Relaxed structures: In0.375Ga0.625As0.8125Sb0.1875/In0.125Al0.625Ga0.25As0.5Sb0.5 on InP(001)

Each layer is strained to the substrate's lattice, and an alloy is one quasirandom cell.

A superlattice of the two layers (Al15As30Ga21In12Sb18), relaxed in r2SCAN:
96
Lattice="8.3226 0 0 0 8.3226 0 0 0 35.7867" pbc="T T T"
Ga 8.293 4.047 0.716
Ga 4.153 0.039 0.814
In 0.009 0.105 0.756
Ga 4.186 4.13 0.791
As 2.059 4.031 2.067
As 6.261 4.065 2.148
As 2.17 0.131 2.246
As 6.154 0.118 2.24
In 2.026 6.183 3.553
In 6.304 6.229 3.63
Ga 6.201 2.124 3.679
Ga 2.12 2.154 3.657
As 0.015 2.111 4.966
As 4.145 2.219 5.129
As 0.033 6.225 5.194
Sb 4.135 6.133 5.292
In 0.088 0.077 6.605
In 4.058 0.142 6.723
In 0.005 4.091 6.692
Ga 4.154 4.044 6.805
As 2.151 4.104 8.23
As 6.17 4.094 8.224
As 2.034 0.032 8.35
Sb 6.273 0.018 8.332
Ga 2.032 6.191 9.608
Ga 2.092 2.11 9.687
Ga 6.295 6.088 9.672
Ga 6.22 2.19 9.759
As 0.014 2.209 11.003
As 4.142 2.106 11.119
As 0.016 6.098 11.051
Sb 4.149 6.227 11.183
In 8.31 0.037 12.444
Ga 0.032 4.099 12.519
Ga 4.166 0.14 12.597
Ga 4.134 4.035 12.625
As 6.275 4.031 13.895
As 2.128 0.133 13.964
As 6.189 0.139 13.989
As 2.051 4.043 13.96
In 6.295 6.216 15.333
In 2.043 6.254 15.368
Ga 2.055 2.083 15.455
Ga 6.263 2.12 15.459
As 4.15 2.124 16.835
As 0.006 2.096 16.872
As 8.315 6.238 16.967
Sb 4.185 6.249 17.061
Ga 8.308 0.021 18.255
Al 0.053 4.156 18.301
Ga 4.191 0.187 18.355
Al 4.082 4.014 18.411
As 2.047 4.186 19.747
Sb 2.059 8.305 19.831
Sb 6.282 0.078 19.926
Sb 6.252 4.103 19.897
Al 2.104 6.097 21.274
Al 6.204 6.237 21.421
In 1.998 2.212 21.453
Al 6.351 2.111 21.596
Sb 0.038 6.117 22.899
As 8.278 2.233 23.049
Sb 4.105 6.199 23.013
Sb 4.206 2.105 23.116
In 0.083 0.072 24.461
Al 8.32 4.096 24.602
Ga 4.046 8.296 24.595
Al 4.165 4.173 24.713
As 2.047 4.139 26.018
As 6.28 4.132 26.03
As 2.115 0.022 26.09
Sb 6.183 0.004 26.096
Al 1.998 6.228 27.37
Ga 2.085 2.095 27.463
Al 6.355 6.103 27.471
Al 6.24 2.197 27.562
As 0.034 2.115 28.886
As 4.131 2.143 28.896
As 0.041 6.201 28.856
Sb 4.151 6.205 28.891
Ga 8.322 8.306 30.188
Ga 4.182 0.11 30.284
Al 0.104 4.176 30.299
Al 4.046 4.067 30.418
Sb 6.285 0.032 31.841
Sb 6.265 4.139 31.84
As 2.047 4.217 31.803
Sb 2.06 8.259 31.777
Al 2.099 6.129 33.329
In 1.987 2.159 33.405
Al 6.22 6.238 33.41
Al 6.361 2.097 33.472
Sb 0.019 6.155 34.943
Sb 4.237 2.081 35
As 8.249 2.167 34.971
Sb 4.139 6.245 35.026
